Relaxed surfaces of Zr5Ge3 (P63/mcm)

Miller indices refer to the conventional cell with roughly a = 8.0 Å, c = 5.6 Å. A slab's termination, or an adsorbate's site, needn't be the most stable one. Unless it was free, the lattice is the bulk crystal's, which may come from another functional.

A (11-22) slab (30 Ge and 50 Zr atoms), relaxed in r2SCAN:
80
Lattice="9.8416 0 0 0 13.9965 0 0 0 25.4933" pbc="T T F"
Ge 6.557 0 7.628
Zr 1.683 1.811 7.852
Ge 5.945 4.272 7.882
Ge 5.945 9.724 7.882
Zr 1.683 12.186 7.852
Zr 7.953 2.348 8.007
Zr 7.953 11.648 8.007
Zr 3.153 4.641 8.084
Zr 3.153 9.355 8.084
Ge 0.358 4.232 8.279
Ge 0.358 9.764 8.279
Zr 5.701 6.998 8.362
Zr 0.633 6.998 8.488
Ge 9.613 0 8.649
Zr 4.834 1.784 8.753
Zr 4.834 12.213 8.753
Ge 3.209 6.998 9.686
Zr 8.076 5.216 9.82
Zr 8.076 8.78 9.82
Ge 2.738 2.741 10.244
Ge 2.738 11.255 10.244
Zr 7.256 0 10.436
Zr 9.707 2.303 10.384
Zr 9.707 11.693 10.384
Zr 2.348 0 10.45
Zr 4.779 4.712 10.474
Zr 4.779 9.285 10.474
Ge 6.88 2.723 10.66
Ge 6.88 11.273 10.66
Zr 1.527 5.211 11.012
Zr 1.527 8.786 11.012
Ge 6.401 6.998 11.121
Ge 9.775 0 12.068
Zr 4.777 1.779 12.205
Zr 4.777 12.217 12.205
Ge 9.236 4.272 12.445
Ge 9.236 9.724 12.445
Zr 1.492 2.324 12.747
Zr 6.413 4.658 12.747
Zr 3.929 6.998 12.747
Zr 8.896 6.998 12.746
Zr 6.413 9.339 12.747
Zr 1.492 11.673 12.747
Ge 3.589 4.272 13.048
Ge 3.589 9.724 13.048
Zr 8.049 1.779 13.289
Zr 8.049 12.217 13.289
Ge 3.051 0 13.425
Ge 6.425 6.998 14.372
Zr 1.457 5.211 14.481
Zr 1.457 8.786 14.481
Ge 5.945 2.723 14.834
Ge 5.945 11.273 14.834
Zr 0.636 0 15.043
Zr 8.047 4.712 15.019
Zr 8.047 9.285 15.019
Zr 5.57 0 15.058
Zr 3.119 2.303 15.109
Zr 3.119 11.693 15.109
Ge 0.246 2.741 15.25
Ge 0.246 11.255 15.25
Zr 4.749 5.216 15.673
Zr 4.749 8.78 15.673
Ge 9.616 6.998 15.807
Zr 7.992 1.784 16.74
Zr 7.992 12.213 16.74
Ge 3.213 0 16.844
Zr 2.351 6.998 17.005
Zr 7.125 6.998 17.131
Ge 2.626 4.232 17.214
Ge 2.626 9.764 17.214
Zr 9.672 4.641 17.409
Zr 9.672 9.355 17.409
Zr 4.873 2.348 17.487
Zr 4.873 11.648 17.487
Zr 1.301 1.811 17.641
Ge 6.881 4.272 17.611
Ge 6.881 9.724 17.611
Zr 1.301 12.186 17.641
Ge 6.269 0 17.865

A (21-31) slab (30 Ge and 50 Zr atoms), relaxed in r2SCAN:
80
Lattice="9.8416 0 0 3.0952 13.4886 0 0 0 26.3073" pbc="T T F"
Ge 8.02 12.159 7.594
Zr 6.481 2.934 7.67
Zr 9.867 2.407 7.961
Zr 4.87 7.959 7.975
Ge 7.668 8.033 8.184
Ge 10.823 4.995 8.297
Zr 7.319 0.037 8.387
Zr 2.592 0.064 8.39
Ge 5.149 5.296 8.462
Ge 2.159 8.503 8.472
Zr 9.705 10.173 8.504
Zr 3.084 3.319 8.716
Zr 7.995 5.176 8.688
Zr 6.373 10.346 9.032
Zr 3.202 11.128 9.002
Ge 4.967 1.362 9.298
Zr 9.725 7.127 9.831
Ge 8.057 2.531 9.928
Zr 3.074 6.313 10.038
Zr 8.023 12.233 10.424
Ge 10.887 11.882 10.544
Ge 4.268 9.033 10.604
Zr 9.851 0.599 10.748
Zr 6.362 7.281 10.721
Zr 5.673 3.903 10.787
Zr 10.499 3.976 10.844
Ge 5.195 12.301 10.778
Ge 8.447 9.47 10.951
Zr 11.292 9.106 11.186
Zr 3.258 1.508 11.44
Zr 6.542 0.758 11.574
Ge 8.152 5.385 11.586
Ge 11.252 6.458 12.248
Zr 3.118 11.061 12.332
Zr 6.369 10.261 12.534
Zr 8.112 2.744 12.787
Ge 1.104 2.314 12.959
Zr 3.157 4.516 13.131
Zr 3.95 7.901 13.138
Ge 7.549 13.004 13.098
Ge 5.277 2.769 13.209
Zr 8.875 7.872 13.17
Zr 9.668 11.256 13.176
Ge 11.722 13.458 13.348
Zr 4.714 13.028 13.52
Zr 6.456 5.511 13.773
Zr 9.708 4.711 13.975
Ge 11.415 9.314 14.059
Zr 3.188 1.526 14.733
Ge 4.673 10.388 14.721
Zr 6.472 0.776 14.867
Zr 1.533 6.666 15.121
Ge 4.379 6.303 15.356
Ge 7.63 3.471 15.529
Zr 12.168 11.797 15.463
Zr 7.152 11.869 15.52
Zr 9.721 1.685 15.56
Zr 6.464 8.492 15.586
Ge 8.557 6.739 15.703
Ge 1.938 3.89 15.764
Zr 4.803 3.539 15.883
Zr 9.751 9.459 16.269
Ge 4.768 13.241 16.379
Zr 3.1 8.645 16.476
Ge 4.763 0.921 17.009
Zr 9.623 4.645 17.305
Zr 6.453 5.427 17.275
Zr 4.83 10.596 17.619
Zr 9.742 12.453 17.592
Zr 3.12 5.6 17.803
Ge 10.667 7.27 17.835
Ge 7.676 10.477 17.845
Zr 2.412 2.247 17.921
Zr 7.138 2.22 17.917
Ge 11.844 10.778 18.01
Ge 5.158 7.74 18.124
Zr 7.955 7.813 18.332
Zr 12.8 13.365 18.347
Zr 6.345 12.839 18.637
Ge 4.805 3.613 18.713

A (10-12) slab (24 Ge and 40 Zr atoms), relaxed in r2SCAN:
64
Lattice="8.0809 0 0 0 15.0817 0 0 0 24.84" pbc="T T F"
Ge 6.585 3.962 7.61
Ge 5.536 11.503 7.61
Zr 8.055 6.236 8.05
Zr 4.066 13.777 8.05
Zr 0.923 3.025 8.213
Zr 3.118 10.566 8.213
Ge 3.173 1.459 8.38
Ge 0.867 9 8.38
Zr 6.023 1.596 8.708
Zr 6.098 9.137 8.708
Zr 4.071 4.155 8.795
Zr 8.05 11.696 8.795
Ge 5.582 6.536 9.415
Zr 2.998 7.479 9.357
Ge 6.539 14.077 9.415
Zr 1.043 15.02 9.357
Ge 1.593 5.104 10.016
Ge 2.447 12.645 10.016
Zr 7.079 4.244 10.531
Zr 5.042 11.785 10.531
Zr 8.049 7.426 10.658
Zr 4.072 14.967 10.658
Ge 4.928 2.61 11.118
Ge 7.193 10.151 11.118
Zr 2.073 2.623 11.154
Zr 1.968 10.164 11.154
Zr 4.044 5.31 11.522
Zr 8.077 12.851 11.522
Zr 7.064 0.992 11.811
Zr 5.057 8.533 11.811
Ge 1.588 0.094 12.155
Ge 2.452 7.635 12.155
Ge 6.492 6.183 12.685
Ge 5.629 13.723 12.685
Zr 1.017 5.285 13.029
Zr 3.024 12.826 13.029
Zr 4.037 0.967 13.318
Zr 0.004 8.508 13.318
Ge 3.152 3.667 13.722
Zr 6.008 3.654 13.686
Ge 0.888 11.207 13.722
Zr 6.113 11.195 13.686
Zr 4.009 6.392 14.182
Zr 0.032 13.933 14.182
Zr 1.002 2.033 14.308
Zr 3.039 9.574 14.308
Ge 6.488 1.173 14.823
Ge 5.634 8.714 14.823
Ge 1.542 7.282 15.425
Ge 2.499 14.823 15.425
Zr 7.038 6.339 15.483
Zr 5.083 13.88 15.483
Zr 4.01 2.122 16.045
Zr 0.031 9.663 16.045
Zr 2.057 4.68 16.132
Zr 1.983 12.221 16.132
Ge 4.908 4.818 16.46
Ge 7.214 12.359 16.46
Zr 7.158 3.252 16.627
Zr 4.963 10.793 16.627
Zr 0.026 0.041 16.79
Zr 4.014 7.582 16.79
Ge 1.496 2.315 17.23
Ge 2.544 9.856 17.23

A (10-10) slab (12 Ge and 20 Zr atoms), relaxed in r2SCAN:
32
Lattice="5.6175 0 0 0 8.0809 0 0 0 27.4218" pbc="T T F"
Ge 1.404 2.447 7.504
Ge 4.213 5.634 7.504
Zr 0 0 7.897
Zr 2.809 0 7.897
Zr 4.213 3.025 8.357
Zr 1.404 5.056 8.357
Ge 4.213 0.952 10.189
Zr 1.404 1.981 10.236
Zr 4.213 6.1 10.236
Ge 1.404 7.129 10.189
Zr 4.213 3.024 11.992
Zr 1.404 5.057 11.992
Zr 0 0 12.528
Zr 2.809 0 12.528
Ge 1.404 2.477 12.933
Ge 4.213 5.603 12.933
Ge 4.213 1.563 14.489
Ge 1.404 6.518 14.489
Zr 0 4.04 14.894
Zr 2.809 4.04 14.894
Zr 1.404 1.016 15.43
Zr 4.213 7.065 15.43
Zr 4.213 2.06 17.186
Ge 1.404 3.089 17.233
Ge 4.213 4.992 17.233
Zr 1.404 6.021 17.186
Zr 1.404 1.016 19.065
Zr 4.213 7.065 19.065
Zr 0 4.04 19.525
Zr 2.809 4.04 19.525
Ge 4.213 1.594 19.918
Ge 1.404 6.487 19.918

A (21-30) slab (24 Ge and 40 Zr atoms), relaxed in r2SCAN:
64
Lattice="5.6175 0 0 0 21.38 0 0 0 24.7208" pbc="T T F"
Ge 4.213 0.63 7.639
Ge 4.213 17.634 7.672
Zr 4.213 9.808 7.873
Zr 2.873 3.005 8.029
Zr 5.553 3.005 8.029
Ge 1.404 10.517 8.054
Zr 4.213 15.017 8.246
Zr 1.404 16.78 8.443
Zr 4.213 6.042 8.495
Ge 4.213 12.372 8.732
Zr 2.852 19.849 8.794
Zr 5.574 19.849 8.794
Ge 1.404 5.31 8.904
Zr 1.404 13.191 8.944
Zr 1.404 8.055 9.165
Ge 1.404 0.917 9.315
Ge 4.213 8.234 10.088
Ge 4.213 3.897 10.348
Zr 4.213 1.171 10.49
Zr 4.213 17.274 10.457
Zr 2.814 10.672 10.615
Zr 5.612 10.672 10.615
Ge 1.404 18.246 10.726
Zr 1.404 3.086 10.983
Zr 4.213 13.68 11.124
Ge 4.213 19.955 11.348
Zr 0 6.134 11.439
Zr 2.809 6.134 11.439
Zr 1.404 15.656 11.639
Ge 1.404 12.927 11.703
Zr 1.404 20.935 11.669
Ge 1.404 8.575 11.954
Ge 4.213 15.859 12.767
Ge 4.213 11.507 13.018
Zr 4.213 3.5 13.052
Zr 4.213 8.778 13.082
Zr 0 18.3 13.282
Zr 2.809 18.3 13.282
Ge 1.404 4.48 13.373
Zr 1.404 10.754 13.597
Zr 4.213 21.348 13.738
Ge 4.213 6.188 13.995
Zr 0.006 13.762 14.106
Zr 2.803 13.762 14.106
Zr 1.404 1.883 14.231
Zr 1.404 7.16 14.264
Ge 1.404 20.538 14.373
Ge 1.404 16.2 14.633
Ge 4.213 2.138 15.405
Zr 4.213 16.379 15.555
Zr 4.213 11.243 15.777
Ge 4.213 19.125 15.817
Zr 0.044 4.585 15.927
Zr 2.765 4.585 15.927
Ge 1.404 12.062 15.989
Zr 1.404 18.392 16.226
Zr 4.213 7.654 16.278
Zr 1.404 9.417 16.474
Zr 0.064 0.05 16.692
Zr 2.744 0.05 16.692
Ge 4.213 13.917 16.666
Zr 1.404 14.627 16.848
Ge 1.404 6.8 17.049
Ge 1.404 2.425 17.081

A (31-40) slab (36 Ge and 60 Zr atoms), relaxed in r2SCAN with the first 38 atoms held:
96
Lattice="5.6175 0 0 0 29.136 0 0 0 27.0254" pbc="T T F"
Zr 1.404 17.114 11.348
Zr 4.213 9.84 11.382
Zr 0 20.171 11.535
Zr 2.809 20.171 11.535
Ge 1.404 10.884 11.64
Ge 1.404 22.664 11.762
Ge 4.213 0.868 11.956
Ge 4.213 12.649 12.077
Zr 0 3.362 12.182
Zr 2.809 3.362 12.182
Zr 1.404 13.693 12.335
Zr 4.213 6.419 12.37
Ge 4.213 25.704 12.514
Zr 4.213 22.963 12.795
Zr 1.404 8.415 12.863
Ge 1.404 5.673 13.144
Zr 4.213 17.684 13.323
Zr 1.404 24.958 13.289
Zr 0 28.015 13.476
Zr 2.809 28.015 13.476
Ge 1.404 18.728 13.581
Ge 1.404 1.373 13.703
Ge 4.213 8.713 13.897
Ge 4.213 20.493 14.018
Zr 0 11.206 14.123
Zr 2.809 11.206 14.123
Zr 4.213 14.263 14.311
Zr 1.404 21.537 14.276
Ge 4.213 4.412 14.455
Zr 4.213 1.671 14.736
Zr 1.404 16.259 14.804
Ge 1.404 13.517 15.085
Zr 1.404 3.667 15.23
Zr 4.213 25.529 15.264
Zr 0 6.724 15.417
Zr 2.809 6.724 15.417
Ge 1.404 26.573 15.522
Ge 1.404 9.217 15.644
Zr 4.213 23.592 7.623
Ge 1.404 24.263 7.733
Ge 4.213 14.359 8.205
Ge 4.213 26.223 8.227
Zr 2.873 16.772 8.379
Zr 5.553 16.772 8.379
Zr 1.404 26.953 8.495
Ge 4.213 9.979 8.606
Zr 4.213 19.834 8.569
Ge 1.404 19.132 9.097
Zr 1.404 21.9 9.058
Zr 4.213 7.388 9.319
Zr 4.213 2.003 9.532
Zr 1.404 9.207 9.48
Zr 2.852 12.296 9.554
Zr 5.574 12.296 9.554
Ge 1.404 3.015 9.692
Ge 1.404 14.801 9.844
Ge 4.213 22.164 9.964
Ge 4.213 4.788 10.123
Zr 0.002 24.659 10.249
Zr 2.807 24.659 10.249
Zr 1.404 5.763 10.337
Zr 4.213 27.752 10.424
Ge 4.213 17.863 10.608
Zr 1.404 0.579 10.88
Zr 4.213 15.155 10.975
Ge 1.404 26.985 11.197
Ge 4.213 16.546 15.763
Ge 4.213 28.329 15.976
Zr 0 19.023 16.117
Zr 2.809 19.023 16.117
Zr 1.404 0.212 16.161
Zr 4.213 22.08 16.302
Zr 4.213 9.457 16.598
Zr 1.404 24.089 16.64
Ge 4.213 12.19 16.681
Ge 1.404 21.4 16.965
Zr 1.404 11.507 17.076
Zr 4.213 4.368 17.271
Zr 0.004 14.6 17.289
Zr 2.805 14.6 17.289
Ge 1.404 5.237 17.461
Ge 4.213 24.422 17.741
Ge 4.213 7.116 17.939
Zr 1.404 7.897 18.039
Zr 0.045 26.921 18.046
Zr 2.763 26.921 18.046
Zr 4.213 0.882 18.102
Ge 1.404 16.944 18.096
Zr 1.404 2.65 18.215
Zr 4.213 17.324 18.388
Ge 4.213 20.059 18.618
Ge 1.404 0.089 18.97
Zr 1.404 19.548 18.963
Zr 0.063 22.48 19.234
Zr 2.746 22.48 19.234
Ge 1.404 24.886 19.415

A (21-32) slab (36 Ge and 60 Zr atoms), relaxed in r2SCAN:
96
Lattice="9.8416 0 0 3.4288 16.7631 0 0 0 26.987" pbc="T T F"
Ge 1.385 4.997 7.551
Zr 2.339 0.167 7.965
Zr 3.392 3.183 8.339
Ge 5.156 8.75 8.3
Zr 5.353 11.527 8.274
Zr 9.998 2.656 8.353
Ge 7.952 11.973 8.444
Zr 3.308 6.679 8.455
Ge 5.454 14.359 8.846
Zr 8.349 14.66 8.861
Ge 4.823 0.867 9.007
Zr 6.697 6.401 8.956
Zr 9.973 7.12 9.183
Ge 11.101 14.578 9.467
Zr 6.611 2.948 9.594
Zr 7.508 9.625 9.702
Zr 2.628 9.681 9.681
Ge 8.741 4.701 9.9
Zr 3.411 12.856 10.149
Zr 3.419 16.292 10.089
Ge 1.795 1.659 10.234
Ge 4.631 4.922 10.214
Zr 9.991 12.061 10.16
Zr 1.774 4.514 10.353
Zr 6.721 16.033 10.865
Zr 6.57 0.037 11.012
Ge 2.194 7.291 10.991
Zr 5.06 7.669 10.974
Ge 4.995 10.558 10.987
Zr 6.728 12.681 11.039
Ge 7.899 7.493 11.337
Zr 4.163 2.53 11.565
Zr 9.14 2.549 11.578
Ge 8.844 14.286 11.722
Zr 6.673 4.996 12.084
Zr 9.995 9.142 12.062
Ge 11.754 11.267 12.081
Ge 4.654 14.567 12.149
Zr 11.692 14.097 12.224
Zr 9.98 5.778 12.26
Ge 8.694 0.117 12.793
Zr 1.709 0.563 12.84
Zr 3.449 8.993 12.88
Ge 1.661 3.458 12.974
Zr 3.421 5.586 13.048
Zr 6.709 9.786 13.053
Ge 4.542 0.378 13.226
Zr 4.298 12.17 13.472
Zr 9.195 12.208 13.515
Ge 5.522 7.237 13.761
Zr 6.643 2.029 13.939
Zr 6.784 14.592 13.934
Ge 8.402 4.157 14.013
Zr 8.355 7.051 14.147
Zr 10.044 15.385 14.107
Ge 11.212 7.498 14.194
Zr 9.926 1.837 14.727
Ge 8.839 9.811 14.838
Zr 11.642 10.281 14.763
Zr 3.391 2.619 14.903
Ge 11.581 13.111 14.906
Zr 3.497 15.236 14.925
Ge 4.649 10.092 15.265
Zr 5.901 5.085 15.422
Zr 10.765 5.066 15.409
Ge 2.165 0.122 15.65
Zr 6.764 11.697 15.948
Ge 7.87 0.324 15.996
Zr 3.494 7.578 15.975
Ge 8.498 13.82 16
Zr 8.433 16.709 16.012
Zr 6.772 8.345 16.122
Zr 8.29 3.101 16.634
Ge 5.432 2.693 16.772
Ge 8.269 5.956 16.753
Zr 10.082 11.522 16.838
Zr 3.502 12.317 16.827
Zr 10.074 8.086 16.898
Ge 1.323 2.914 17.087
Zr 10.865 14.697 17.306
Zr 5.985 14.753 17.285
Zr 3.453 4.667 17.393
Ge 2.392 9.8 17.52
Zr 9.932 0.495 17.804
Zr 3.367 1.214 18.031
Ge 5.241 6.748 17.979
Zr 5.144 9.718 18.126
Ge 8.039 10.019 18.141
Zr 6.756 0.935 18.531
Ge 5.541 12.405 18.543
Zr 6.672 4.432 18.648
Zr 9.907 4.959 18.634
Zr 8.139 12.851 18.713
Ge 8.337 15.628 18.687
Zr 7.725 7.448 19.022
Ge 8.679 2.618 19.436
